Relaxed point defects in Tl9HoTe6 (I4/m)

Each is one defect in a periodic cell, named by the atoms that it adds and removes. Nearby atoms may have rearranged, and its site needn't be the most stable one. Unless it was free, the lattice is the bulk crystal's, which may come from another functional.

One Te vacancy (Ho4Te23Tl36, charge +2), loosely relaxed in r2SCAN+rVV10:
63
Lattice="-8.8669 -8.8669 0 8.8669 -8.8669 0 0 0 13.1355" pbc="T T T"
Te -1.592 -12.01 0.02
Te 3.117 -10.459 0.009
Te -3.119 -7.275 0.022
Tl -8.838 -8.864 0.152
Tl -1.339 -14.545 2.114
Tl 1.22 -11.893 2.075
Tl 5.707 -10.193 2.07
Tl -3.094 -10.125 2.065
Tl 3.004 -7.707 2.068
Tl -5.728 -7.578 2.056
Tl -1.215 -5.783 2.069
Tl 1.316 -3.14 2.053
Te -4.443 -13.285 3.054
Te 4.435 -13.287 3.059
Te 0.006 -8.88 3.48
Tl -1.38 -3.343 4.443
Tl 1.47 -14.364 4.452
Tl -1.296 -12.017 4.459
Tl -5.53 -10.318 4.456
Tl 3.19 -10.271 4.46
Tl -3.17 -7.573 4.454
Tl 5.499 -7.48 4.476
Tl 1.41 -5.645 4.461
Te -1.302 -14.976 6.503
Te -2.857 -10.211 6.541
Te 6.113 -10.165 6.477
Te -6.119 -7.569 6.542
Te -1.337 -6.022 6.522
Te 1.306 -2.739 6.52
Te 1.337 -11.708 6.567
Ho -0.001 -8.866 6.553
Te 2.846 -7.531 6.582
Tl -4.434 -4.441 6.586
Tl 4.423 -4.433 6.592
Ho 8.864 -8.865 6.997
Tl -1.441 -3.291 8.649
Tl 1.36 -14.474 8.661
Tl -1.422 -12.143 8.669
Tl -5.605 -10.22 8.662
Tl 3.192 -10.179 8.672
Tl -3.195 -7.468 8.662
Tl 5.625 -7.445 8.653
Tl 1.3 -5.666 8.658
Te -0.007 -8.828 9.604
Te 8.854 -8.853 9.934
Te -4.438 -4.458 10.027
Te 4.431 -4.463 10.028
Tl -1.244 -14.678 11.038
Tl 1.259 -11.993 11.019
Tl -3.019 -10.049 11.031
Tl 5.811 -10.047 11.028
Tl -5.753 -7.609 11.016
Tl 3.116 -7.627 11.024
Tl -1.228 -5.808 11.034
Tl 1.263 -3.124 11.006
Te 1.595 -14.61 13.091
Te -5.745 -10.476 13.102
Tl -0.005 -8.878 13.092
Te 5.767 -7.272 13.132
Te 1.589 -5.749 13.124
Ho -4.431 -4.43 13.096
Ho 4.438 -4.447 13.095
Te -1.602 -3.112 13.103

One Te vacancy (Ho4Te23Tl36, charge -2), relaxed in r2SCAN+rVV10:
63
Lattice="-8.8669 -8.8669 0 8.8669 -8.8669 0 0 0 13.1355" pbc="T T T"
Te -5.736 -10.52 0.019
Te 5.795 -7.335 0.031
Te 1.604 -5.832 0.041
Ho 4.435 -4.482 0.018
Te -1.487 -3.076 0.044
Te -1.617 -12.029 0.054
Tl -8.671 -8.769 0.241
Tl 1.857 -14.905 0.773
Tl 1.363 -11.938 2.036
Tl -3.215 -10.062 2.035
Tl 3.106 -7.7 2.119
Tl -1.327 -5.715 2.14
Tl -1.3 -14.574 2.152
Tl 5.658 -10.338 2.167
Tl 1.329 -3.132 2.151
Te -4.626 -4.728 2.785
Te -4.453 -13.277 3.081
Te 0.036 -8.845 3.526
Te -0.038 -0.071 3.593
Tl 1.301 -14.727 4.288
Tl -5.795 -9.971 4.318
Tl -1.187 -11.963 4.431
Tl -3.155 -7.614 4.41
Tl 3.073 -10.264 4.487
Tl 5.747 -7.629 4.483
Tl 1.412 -5.664 4.483
Tl -1.21 -3.098 4.519
Tl 4.403 -13.309 6.421
Tl -4.344 -13.197 6.542
Te -1.349 -6.052 6.542
Te 1.403 -2.778 6.519
Te 1.325 -11.717 6.625
Te -2.787 -10.192 6.553
Te 6.018 -10.243 6.636
Ho 0.021 -8.858 6.605
Te 2.875 -7.559 6.588
Te -6.033 -7.535 6.609
Te -1.362 -14.938 6.675
Ho 8.832 -8.874 6.669
Tl 5.508 -7.59 8.605
Tl 1.447 -5.596 8.593
Tl -1.314 -3.319 8.626
Tl 1.304 -14.573 8.73
Tl -3.264 -7.462 8.726
Tl -1.209 -11.954 8.805
Tl -5.761 -9.966 8.799
Tl 2.881 -10.511 9.201
Te -8.809 -8.848 9.732
Te -0.027 -8.826 9.677
Te -4.301 -4.52 9.917
Te 4.472 -4.514 10.064
Tl -1.447 -14.67 10.933
Tl -3.091 -10.034 11.038
Tl 6.015 -9.987 10.981
Tl 3.152 -7.627 11.049
Tl -1.02 -5.887 10.974
Tl 1.288 -3.112 11.054
Tl -5.765 -7.452 11.363
Tl 1.466 -12.686 11.573
Ho -4.197 -4.432 12.939
Te 3.234 -10.494 13.045
Te -2.936 -7.315 13.019
Tl 0.051 -9.01 13.099

One Te vacancy (Ho4Te23Tl36, charge -1, atomic moments summing to 0.4 μB), relaxed in r2SCAN+rVV10:
63
Lattice="-8.8669 -8.8669 0 8.8669 -8.8669 0 0 0 13.1355" pbc="T T T"
Te -1.587 -12.06 0.043
Te -5.733 -10.507 0.027
Te 1.597 -5.829 0.023
Ho 4.435 -4.473 0.005
Te -1.442 -3.032 0.03
Te 5.793 -7.337 0.064
Tl -8.699 -8.736 0.232
Tl 1.876 -14.797 0.849
Tl -3.211 -10.137 2.051
Tl 3.099 -7.694 2.121
Tl -1.309 -5.729 2.137
Tl 1.324 -3.139 2.14
Tl -1.324 -14.576 2.198
Tl 1.302 -11.808 2.151
Tl 5.629 -10.336 2.156
Te -4.589 -4.68 2.791
Te 4.407 -4.43 3.07
Te 0.033 -8.869 3.548
Te -0.039 -0.079 3.589
Tl 1.314 -14.722 4.316
Tl -5.812 -10.022 4.322
Tl -3.174 -7.65 4.402
Tl -1.244 -11.989 4.484
Tl 5.766 -7.654 4.469
Tl 1.389 -5.673 4.478
Tl -1.24 -3.109 4.511
Tl 3.139 -10.215 4.566
Tl -4.471 -4.488 6.389
Tl -4.372 -13.218 6.52
Te -1.362 -6.068 6.545
Te 1.39 -2.806 6.523
Te -1.355 -14.943 6.638
Te 1.313 -11.73 6.607
Te -2.797 -10.201 6.604
Ho 0 -8.868 6.629
Te -6.025 -7.566 6.624
Te 2.859 -7.554 6.603
Te 6.011 -10.252 6.651
Ho 8.834 -8.897 6.666
Tl 5.542 -7.522 8.616
Tl 1.435 -5.572 8.613
Tl 1.267 -14.606 8.671
Tl -3.267 -7.454 8.738
Tl -1.36 -3.358 8.662
Tl -1.256 -12.005 8.807
Tl -5.745 -10.02 8.79
Tl 3.079 -10.311 8.867
Te -8.815 -8.865 9.726
Te 0.042 -8.887 9.699
Te -4.368 -4.49 9.91
Te 4.49 -4.524 10.062
Tl -1.423 -14.716 10.964
Tl 5.996 -9.952 10.986
Tl -1 -5.951 10.977
Tl 1.288 -3.084 11.048
Tl -3.073 -10.03 11.051
Tl 3.137 -7.664 11.065
Tl -5.755 -7.373 11.339
Tl 1.469 -12.642 11.457
Ho -4.119 -4.412 12.923
Te -2.962 -7.318 13.036
Te 3.205 -10.54 13.056
Tl 0.045 -8.997 13.119

One Ho vacancy (Ho3Te24Tl36, charge -3), relaxed in r2SCAN+rVV10:
63
Lattice="-8.8669 -8.8669 0 8.8669 -8.8669 0 0 0 13.1355" pbc="T T T"
Te -1.626 -11.943 0.007
Te 3.066 -10.488 0.015
Tl -0.004 -8.871 0.009
Tl 8.863 -8.863 0.005
Te 5.762 -7.272 0.044
Te -1.594 -3.102 0.032
Tl -1.265 -14.559 2.1
Tl 5.724 -10.158 2.127
Tl -5.8 -7.634 2.093
Tl 1.292 -3.044 2.104
Tl 1.26 -11.974 2.189
Tl -3.197 -10.173 2.179
Tl 3.071 -7.656 2.195
Tl -1.331 -5.655 2.183
Te -4.447 -13.274 3.063
Te 4.406 -13.308 3.053
Te -8.825 -8.875 3.411
Te -0.013 -8.893 3.478
Tl -1.32 -12.031 4.507
Tl 3.216 -10.255 4.488
Tl 5.984 -7.666 4.535
Tl -3.18 -7.579 4.503
Tl 1.373 -5.599 4.473
Tl -1.172 -2.867 4.535
Tl 1.217 -14.801 4.602
Tl -5.924 -10.077 4.59
Te 5.814 -10.229 6.522
Te 2.813 -7.527 6.548
Te 1.338 -3.017 6.547
Te -1.343 -14.716 6.593
Tl 4.427 -13.302 6.558
Te 1.336 -11.678 6.565
Te -2.815 -10.204 6.593
Ho -0.002 -8.863 6.574
Te -5.819 -7.509 6.615
Te -1.343 -6.051 6.573
Tl 4.433 -4.431 6.558
Tl 5.913 -7.657 8.543
Tl -1.23 -2.946 8.532
Tl 1.171 -14.867 8.601
Tl 3.184 -10.166 8.633
Tl -5.983 -10.076 8.601
Tl 1.333 -5.688 8.632
Tl -1.383 -12.139 8.668
Tl -3.227 -7.467 8.651
Te 8.822 -8.862 9.732
Te 0.012 -8.836 9.669
Te 4.444 -4.458 10.063
Te -4.416 -4.426 10.069
Tl 1.318 -12.076 10.948
Tl -3.072 -10.069 10.938
Tl -1.248 -5.774 10.944
Tl -1.294 -14.701 11.028
Tl 5.805 -10.093 11.039
Tl -5.735 -7.586 11.008
Tl 3.187 -7.575 10.957
Tl 1.244 -3.16 11.037
Te 1.591 -14.629 13.1
Te -5.767 -10.462 13.091
Te -3.07 -7.249 13.116
Te 1.615 -5.794 13.12
Ho -4.433 -4.434 13.127
Ho 4.428 -4.434 13.129

One Tl vacancy (Ho4Te24Tl35, charge -1), relaxed in r2SCAN+rVV10:
63
Lattice="-8.8669 -8.8669 0 8.8669 -8.8669 0 0 0 13.1355" pbc="T T T"
Ho -4.431 -13.301 0.002
Te -1.591 -11.981 0.014
Te -3.093 -7.261 0.03
Te 5.779 -7.274 0.023
Ho -4.432 -4.433 0.001
Te -1.602 -3.082 0.007
Tl 1.119 -2.902 2.034
Tl -1.132 -14.736 2.067
Tl 1.223 -11.898 2.073
Tl -3.127 -10.116 2.075
Tl 5.846 -10.034 2.063
Tl -6.007 -7.819 2.071
Tl 2.999 -7.712 2.088
Tl -1.237 -5.737 2.107
Te -4.435 -13.288 3.078
Te 4.44 -13.276 3.082
Te -0.002 -8.883 3.49
Te -0.026 -0.03 3.482
Tl -1.334 -12.083 4.425
Tl 3.243 -10.277 4.447
Tl -3.227 -7.553 4.422
Tl 5.64 -7.516 4.445
Tl 1.435 -5.54 4.433
Tl 1.469 -14.429 4.455
Tl -5.65 -10.315 4.461
Tl -1.341 -3.189 4.475
Te -1.334 -14.899 6.536
Te 1.358 -11.688 6.584
Te -2.821 -10.221 6.552
Te 6.031 -10.189 6.565
Ho -8.866 -8.866 6.564
Ho 0.002 -8.87 6.566
Te -6.03 -7.543 6.562
Te 2.823 -7.516 6.58
Te -1.352 -6.05 6.551
Tl -4.429 -4.434 6.569
Tl 4.432 -4.434 6.571
Te 1.336 -2.834 6.597
Tl 1.344 -14.551 8.66
Tl -1.433 -12.196 8.7
Tl -5.64 -10.209 8.685
Tl 3.23 -10.18 8.712
Tl -3.236 -7.463 8.688
Tl 5.654 -7.421 8.669
Tl 1.329 -5.661 8.707
Tl -1.464 -3.298 8.677
Te 0.005 -8.851 9.642
Te -8.84 -8.841 9.647
Te -4.437 -4.459 10.054
Te 4.436 -4.448 10.06
Tl 1.238 -12 11.025
Tl -3.002 -10.03 11.048
Tl -1.117 -14.832 11.099
Tl 6.006 -9.918 11.064
Tl -5.838 -7.699 11.075
Tl 3.131 -7.615 11.059
Tl -1.228 -5.831 11.063
Tl 1.144 -3.004 11.065
Te 1.604 -14.652 13.127
Te -5.776 -10.463 13.113
Te 3.094 -10.472 13.104
Tl -0.001 -8.864 13.131
Te 1.597 -5.752 13.122

One interstitial Te atom (Ho4Te25Tl36, charge -2), loosely relaxed in r2SCAN+rVV10:
65
Lattice="-8.8669 -8.8669 0 8.8669 -8.8669 0 0 0 13.1355" pbc="T T T"
Tl 8.761 -8.911 0.019
Ho -4.373 -4.585 0.235
Te -1.599 -3.132 0.235
Te 1.666 -14.721 0.266
Tl -3.004 -9.634 1.781
Tl 1.002 -11.733 2.029
Tl 3.018 -7.416 1.953
Tl -1.323 -14.551 2.1
Tl 5.56 -9.894 2.075
Tl 1.273 -3.043 2.107
Tl -0.254 -6.156 2.179
Tl -6.077 -7.975 2.35
Te -3.159 -6.264 2.42
Te 4.42 -4.421 2.922
Te 3.874 -12.465 3.26
Te 8.647 -8.967 3.387
Te -0.091 -9.023 3.69
Tl -1.751 -3.555 4.049
Tl 1.34 -14.361 4.367
Tl -1.431 -12.001 4.505
Tl -5.374 -10.49 4.523
Tl 2.994 -9.794 4.51
Tl 5.552 -7.504 4.493
Tl 1.487 -5.518 4.796
Tl -3.18 -7.965 4.905
Te 5.942 -10.228 6.386
Ho 8.771 -8.944 6.419
Te -6.162 -7.613 6.412
Te -1.346 -14.942 6.518
Tl 4.387 -13.314 6.46
Te 1.373 -11.734 6.571
Te -1.281 -6.1 6.609
Tl 4.459 -4.478 6.638
Te 1.326 -2.815 6.57
Ho 0.042 -8.916 6.767
Te -2.723 -10.419 6.912
Te 2.822 -7.474 6.914
Tl -1.41 -3.17 8.48
Tl 1.343 -14.672 8.574
Tl 3.359 -10.331 8.632
Tl -5.767 -10.031 8.655
Tl 5.754 -7.588 8.721
Tl -1.342 -12.478 8.785
Tl -3.355 -7.256 8.776
Tl 1.368 -5.508 8.847
Te 8.755 -8.909 9.508
Te 0.09 -8.926 9.776
Te 4.473 -4.504 9.906
Te 4.421 -13.26 10.189
Tl -2.921 -10.129 10.611
Tl 3.172 -7.79 10.903
Tl 1.209 -2.906 10.928
Tl 1.295 -12.046 10.984
Tl -5.963 -7.53 11.03
Tl -1.264 -5.434 10.981
Tl -1.018 -14.781 11.177
Tl 5.802 -10.232 11.155
Te -3.13 -7.448 12.316
Te 1.712 -5.65 12.705
Te -1.61 -11.922 12.94
Tl -0.013 -8.779 12.942
Ho -4.402 -13.17 12.973
Te 3.047 -10.513 13.059
Te -5.815 -10.386 13.055
Te 5.712 -7.178 13.104

One interstitial Te atom (Ho4Te25Tl36, charge -1, atomic moments summing to 0.5 μB), loosely relaxed in r2SCAN+rVV10:
65
Lattice="-8.8669 -8.8669 0 8.8669 -8.8669 0 0 0 13.1355" pbc="T T T"
Ho 4.412 -13.32 0.101
Te 1.627 -14.68 0.15
Te -1.614 -3.131 0.169
Tl -3.102 -9.872 1.86
Tl 1.08 -11.795 2.049
Tl 3.014 -7.461 1.973
Tl 1.303 -3.049 2.05
Tl -1.299 -14.595 2.112
Tl 5.606 -9.917 2.064
Tl -0.517 -5.979 2.138
Tl -6.178 -8.027 2.243
Te -3.551 -6.141 2.334
Te -4.442 -13.269 2.943
Te 4.038 -12.499 3.355
Te 8.635 -8.999 3.459
Te -0.109 -8.952 3.582
Tl -1.499 -3.295 4.29
Tl 1.396 -14.4 4.394
Tl -1.408 -12.011 4.48
Tl -5.486 -10.451 4.537
Tl 2.959 -9.822 4.511
Tl 5.588 -7.537 4.501
Tl 1.502 -5.547 4.688
Tl -3.185 -7.974 4.797
Te -1.337 -14.922 6.524
Te 1.351 -11.738 6.548
Te 5.961 -10.202 6.473
Ho 8.808 -8.909 6.5
Te -6.112 -7.596 6.486
Te -1.322 -6.096 6.55
Tl -4.454 -4.457 6.563
Tl 4.452 -4.481 6.63
Te 1.301 -2.838 6.59
Ho 0.019 -8.915 6.682
Te -2.762 -10.389 6.835
Te 2.82 -7.501 6.812
Tl -1.415 -3.208 8.544
Tl 1.349 -14.643 8.619
Tl 3.261 -10.287 8.66
Tl -5.719 -10.074 8.665
Tl 5.751 -7.57 8.71
Tl -1.346 -12.384 8.768
Tl -3.192 -7.36 8.78
Tl 1.298 -5.581 8.761
Te 8.793 -8.882 9.583
Te 0.056 -8.865 9.708
Te 4.476 -4.517 9.927
Te 4.428 -13.3 10.142
Tl -2.906 -10.121 10.709
Tl 3.176 -7.692 10.895
Tl 1.249 -2.981 10.885
Tl 1.284 -12.012 10.971
Tl -5.828 -7.563 11.036
Tl -1.235 -5.531 11.029
Tl -1.087 -14.763 11.112
Tl 5.798 -10.196 11.097
Te -3.017 -7.509 12.556
Te 1.707 -5.66 12.796
Ho -4.377 -13.204 12.987
Te -1.579 -11.916 13.011
Te -5.794 -10.433 13.009
Tl 0.036 -8.807 12.984
Te 3.062 -10.491 13.062
Tl 8.763 -8.933 13.097
Te 5.736 -7.203 13.107

One interstitial Ho atom (Ho5Te24Tl36, charge +3), relaxed in r2SCAN+rVV10:
65
Lattice="-8.8669 -8.8669 0 8.8669 -8.8669 0 0 0 13.1355" pbc="T T T"
Te -1.57 -11.873 0.05
Te 5.787 -7.248 0.02
Tl -0.028 -17.664 0.118
Te 3.183 -10.514 0.097
Tl 0.111 -8.839 0.085
Te -2.92 -7.244 0.056
Tl -0.644 -5.209 1.665
Tl 1.47 -2.869 1.925
Tl -5.917 -7.73 2.022
Tl 3.116 -7.556 2.025
Tl -1.255 -14.537 2.09
Tl -3.282 -10.282 2.117
Tl 5.765 -10.158 2.096
Tl 1.354 -12.058 2.165
Te -4.455 -13.233 2.919
Te -4.228 -4.609 2.978
Ho -2.466 -7.134 3.082
Te -0.048 -8.886 3.451
Te -8.757 -8.817 3.645
Tl 3.149 -10.145 4.44
Tl 5.769 -7.589 4.422
Tl -1.217 -3.038 4.373
Tl -1.319 -12.022 4.47
Tl -5.903 -10.584 4.51
Tl 1.396 -5.596 4.468
Tl 1.315 -14.643 4.634
Tl -4.292 -8.006 5.192
Te -1.61 -6.145 6.061
Tl 4.308 -13.27 6.361
Tl 4.446 -4.525 6.429
Te 1.242 -11.617 6.518
Te 5.935 -10.254 6.516
Te 2.77 -7.555 6.533
Te -1.371 -14.891 6.585
Ho -0.093 -8.813 6.581
Te -2.869 -10.264 6.701
Ho 8.702 -8.927 6.728
Te 1.231 -2.864 6.712
Te -6.301 -7.546 7.167
Tl -1.576 -3.523 8.486
Tl 3.169 -10.229 8.604
Tl 5.538 -7.45 8.62
Tl -3.19 -7.328 8.725
Tl 1.492 -5.602 8.706
Tl 1.371 -14.024 8.805
Tl -1.528 -12.236 8.785
Tl -5.519 -10.424 8.803
Te 0.024 -8.745 9.642
Te 8.762 -8.835 9.78
Te 4.439 -4.546 9.916
Te 4.404 -13.308 9.975
Tl 5.852 -9.978 10.89
Tl -5.922 -7.668 10.88
Tl 1.06 -2.908 10.884
Tl -1.128 -14.772 11.037
Tl -2.845 -9.865 11.015
Tl 3.106 -7.833 11.031
Tl -1.049 -5.83 10.972
Tl 1.145 -11.757 11.171
Te -5.666 -10.419 12.947
Te 1.698 -5.685 12.908
Ho -4.326 -13.254 12.957
Ho -4.392 -4.471 13.027
Te -1.608 -3.009 12.994
Te 1.629 -14.617 13.099

One interstitial Tl atom (Ho4Te24Tl37, charge +3), loosely relaxed in r2SCAN+rVV10:
65
Lattice="-8.8669 -8.8669 0 8.8669 -8.8669 0 0 0 13.1355" pbc="T T T"
Te 1.572 -14.66 0.005
Te -5.781 -10.394 0.014
Tl -0.052 -8.881 0.08
Tl 1.196 -11.885 2.009
Tl 5.7 -9.994 2.02
Tl -6.721 -8.098 2.001
Tl 3.059 -7.645 2
Tl -0.999 -5.656 1.966
Tl -1.318 -14.573 2.091
Tl -3.149 -10.316 2.071
Tl 1.327 -3.121 2.115
Tl -4.197 -6.952 2.763
Te -4.432 -13.281 2.993
Te 4.325 -12.996 3.005
Te 8.664 -8.991 3.488
Te 0.193 -8.886 3.648
Tl 1.368 -14.407 4.456
Tl -1.223 -11.987 4.511
Tl -5.601 -10.293 4.529
Tl 5.59 -7.469 4.492
Tl -1.304 -3.26 4.483
Tl 3.277 -10.166 4.591
Tl 1.466 -5.657 4.554
Tl -2.381 -7.923 4.758
Te -6.003 -7.538 6.441
Te -1.339 -14.879 6.517
Tl -4.405 -13.251 6.51
Te 6.077 -10.186 6.548
Tl -4.351 -4.511 6.501
Ho 0.024 -17.689 6.599
Te 1.411 -11.738 6.604
Te -2.749 -10.168 6.647
Te 1.327 -2.812 6.593
Te 2.937 -7.491 6.731
Te -1.221 -6.051 6.684
Ho 0.215 -8.9 6.833
Tl 1.444 -14.528 8.617
Tl -5.667 -10.128 8.63
Tl -1.449 -12.33 8.701
Tl 3.378 -10.319 8.686
Tl -3.242 -7.418 8.747
Tl 1.489 -5.481 8.73
Tl -1.428 -3.196 8.688
Tl 5.699 -7.361 8.755
Te 0.01 -17.707 9.645
Te -0.025 -8.851 9.823
Te -4.451 -13.222 9.992
Te -4.443 -4.455 9.963
Tl 1.146 -11.885 10.924
Tl 2.987 -7.718 10.906
Tl -3.041 -10.041 10.988
Tl 5.802 -10 11.002
Tl -5.839 -7.67 11.032
Tl -1.129 -5.775 10.996
Tl 1.198 -3.014 11.021
Tl -1.055 -14.749 11.051
Ho 4.389 -13.216 12.991
Te 3.04 -10.428 12.998
Tl 8.654 -8.956 12.953
Te 1.596 -5.754 13.041
Ho 4.443 -4.446 13.043
Te -1.608 -11.996 13.055
Te -3.114 -7.173 13.095
Te 5.755 -7.235 13.051
Te -1.641 -3.091 13.126

One interstitial Tl atom (Ho4Te24Tl37, charge +1), loosely relaxed in r2SCAN+rVV10:
65
Lattice="-8.8669 -8.8669 0 8.8669 -8.8669 0 0 0 13.1355" pbc="T T T"
Tl -0.12 -8.87 0.049
Te -3.193 -7.198 0.044
Tl 8.803 -8.886 0.11
Tl 3.572 -7.61 1.932
Tl 1.235 -3.142 1.921
Tl -1.422 -14.578 1.995
Tl 1.009 -11.987 2.013
Tl -3.34 -10.257 2.041
Tl 5.725 -10.254 2.129
Tl -5.89 -7.621 2.064
Tl -2.053 -5.334 2.341
Tl 0.735 -6.516 2.543
Te 4.319 -4.46 2.828
Te 4.062 -13.188 2.935
Te -0.191 -9.226 3.596
Te 8.82 -8.882 3.603
Tl 3.035 -10.125 4.397
Tl -3.156 -7.782 4.449
Tl 1.183 -14.555 4.464
Tl -1.475 -12.15 4.522
Tl -5.895 -10.186 4.515
Tl 5.738 -7.628 4.541
Tl -1.086 -3.003 4.592
Tl 1.7 -5.188 5.053
Tl -4.438 -4.453 6.304
Te 1.309 -11.736 6.537
Te -1.317 -6.078 6.451
Te -1.442 -14.855 6.645
Tl -4.38 -13.209 6.571
Te -2.894 -10.18 6.617
Te 5.988 -10.176 6.578
Te -6.077 -7.489 6.555
Ho -0.079 -17.629 6.736
Ho -0.017 -8.896 6.67
Te 2.814 -7.622 6.694
Te 1.264 -2.644 6.851
Tl 1.425 -14.387 8.626
Tl 3.273 -10.376 8.597
Tl -3.28 -7.359 8.592
Tl -1.563 -3.43 8.609
Tl -1.467 -12.116 8.752
Tl -5.525 -10.139 8.751
Tl 5.509 -7.385 8.786
Tl 1.357 -5.679 8.807
Te -0.094 -8.846 9.733
Te -0.067 -17.654 9.782
Te -4.492 -13.238 9.838
Te 4.352 -13.341 9.922
Tl -1.068 -14.722 10.913
Tl 5.871 -10.03 10.93
Tl 2.929 -7.993 10.929
Tl 1.093 -2.968 10.864
Tl 1.136 -11.867 10.979
Tl -3.056 -9.824 11.034
Tl -5.882 -7.644 10.984
Tl -1.303 -5.841 11.033
Te 1.599 -5.765 12.727
Te 5.771 -7.26 12.908
Ho 4.38 -4.434 12.872
Te 1.474 -14.648 13.036
Ho 4.269 -13.273 12.957
Te -1.689 -11.925 13.008
Te -5.848 -10.473 12.999
Te 2.987 -10.444 13.128
Te -1.708 -3.152 13.096

One interstitial Tl atom (Ho4Te24Tl37, charge +2, atomic moments summing to 0.7 μB), loosely relaxed in r2SCAN+rVV10:
65
Lattice="-8.8669 -8.8669 0 8.8669 -8.8669 0 0 0 13.1355" pbc="T T T"
Tl -0.047 -8.884 0.086
Tl -6.859 -8.222 1.878
Tl -3.192 -10.235 2.021
Tl 5.7 -9.933 2.009
Tl 3.05 -7.619 2.032
Tl -1.051 -5.689 1.991
Tl -1.309 -14.567 2.082
Tl 1.246 -11.864 2.051
Tl 1.343 -3.137 2.089
Tl -4.434 -6.879 2.758
Te -4.417 -13.263 2.972
Te 4.415 -12.861 3.002
Te 8.571 -9.04 3.6
Te 0.16 -8.889 3.649
Tl 1.363 -14.435 4.46
Tl -1.245 -11.968 4.479
Tl -5.613 -10.256 4.523
Tl 5.605 -7.481 4.536
Tl -1.287 -3.26 4.496
Tl 3.253 -10.103 4.584
Tl 1.446 -5.67 4.573
Tl -2.536 -7.911 4.747
Te -1.301 -14.888 6.54
Tl -4.393 -13.266 6.493
Te -5.998 -7.55 6.469
Tl -4.333 -4.501 6.477
Te 1.426 -11.755 6.582
Te 6.061 -10.202 6.59
Ho -8.837 -8.845 6.644
Te 1.372 -2.818 6.61
Te -2.741 -10.226 6.688
Te -1.199 -6.072 6.702
Ho 0.184 -8.911 6.803
Te 2.919 -7.498 6.759
Tl 1.471 -14.522 8.636
Tl -1.403 -12.323 8.706
Tl 3.377 -10.337 8.671
Tl -5.639 -10.155 8.682
Tl -3.235 -7.431 8.731
Tl 1.477 -5.495 8.732
Tl -1.41 -3.241 8.684
Tl 5.695 -7.364 8.757
Te -8.835 -8.844 9.691
Te -0.017 -8.855 9.808
Te -4.406 -13.248 9.968
Te -4.404 -4.447 9.967
Tl 1.198 -11.9 10.935
Tl 2.965 -7.732 10.892
Tl -1.05 -14.713 11.045
Tl -3.003 -10.039 10.984
Tl 5.792 -10.011 10.978
Tl -1.134 -5.808 10.991
Tl 1.18 -3.048 11.003
Tl -5.793 -7.64 11.06
Tl 8.632 -8.947 12.908
Ho -4.409 -13.321 13.021
Ho 4.417 -13.194 13.002
Te 3.044 -10.4 12.996
Te 5.779 -7.24 13.035
Te 1.604 -5.759 13.042
Te 1.62 -14.569 13.11
Te -1.59 -11.99 13.08
Te -5.738 -10.478 13.052
Te -3.104 -7.164 13.102
Te -1.609 -3.065 13.125

Te in place of one Ho atom (Ho3Te25Tl36, charge -1), relaxed in r2SCAN+rVV10:
64
Lattice="-8.8669 -8.8669 0 8.8669 -8.8669 0 0 0 13.1355" pbc="T T T"
Tl 0 -8.868 0.006
Tl 8.864 -8.866 0.01
Te 5.788 -7.256 0.039
Te -3.069 -7.241 0.003
Te 1.614 -5.776 0.007
Te -1.61 -3.077 0.021
Tl -1.236 -14.572 2.135
Tl 1.223 -11.946 2.131
Tl -3.117 -10.106 2.133
Tl 5.705 -10.131 2.097
Tl -5.808 -7.717 2.084
Tl -1.247 -5.667 2.119
Tl 3.036 -7.702 2.161
Tl 1.288 -3.049 2.159
Te -4.441 -13.271 3.083
Te 4.421 -13.292 3.062
Te -8.862 -8.864 3.467
Te -0.004 -8.885 3.491
Tl -3.122 -7.445 4.411
Tl -1.278 -12.026 4.496
Tl 3.153 -10.355 4.458
Tl 5.698 -7.652 4.53
Tl 1.371 -5.606 4.49
Tl 1.46 -14.634 4.565
Tl -5.642 -10.142 4.565
Tl -1.392 -3.011 4.559
Te -1.302 -14.916 6.581
Tl 4.432 -13.299 6.562
Te 1.275 -11.724 6.584
Te 5.545 -10.289 6.551
Te -2.808 -10.216 6.57
Ho 0 -8.866 6.571
Te 2.807 -7.517 6.567
Te -5.547 -7.447 6.585
Te -1.278 -6.008 6.553
Tl 4.433 -4.435 6.563
Te 1.299 -2.811 6.561
Te -0.003 -0.003 6.581
Tl 1.395 -14.715 8.578
Tl -1.375 -12.131 8.648
Tl -5.686 -10.091 8.607
Tl 5.633 -7.589 8.568
Tl 1.281 -5.704 8.64
Tl -1.474 -3.11 8.571
Tl 3.124 -10.293 8.725
Tl -3.152 -7.374 8.682
Te 0.006 -8.84 9.652
Te -0.002 -0.004 9.672
Te 4.438 -4.464 10.046
Te -4.424 -4.443 10.071
Tl -1.29 -14.687 10.976
Tl 1.242 -12.061 11.017
Tl -3.03 -10.026 10.976
Tl -5.708 -7.606 11.038
Tl 3.111 -7.632 11.003
Tl -1.218 -5.79 11.008
Tl 1.232 -3.157 10.999
Tl 5.81 -10.01 11.05
Te 1.609 -14.653 13.113
Te -1.618 -11.958 13.127
Te -5.788 -10.477 13.096
Te 3.072 -10.494 13.132
Ho -4.432 -4.434 13.134
Ho 4.431 -4.434 13.133
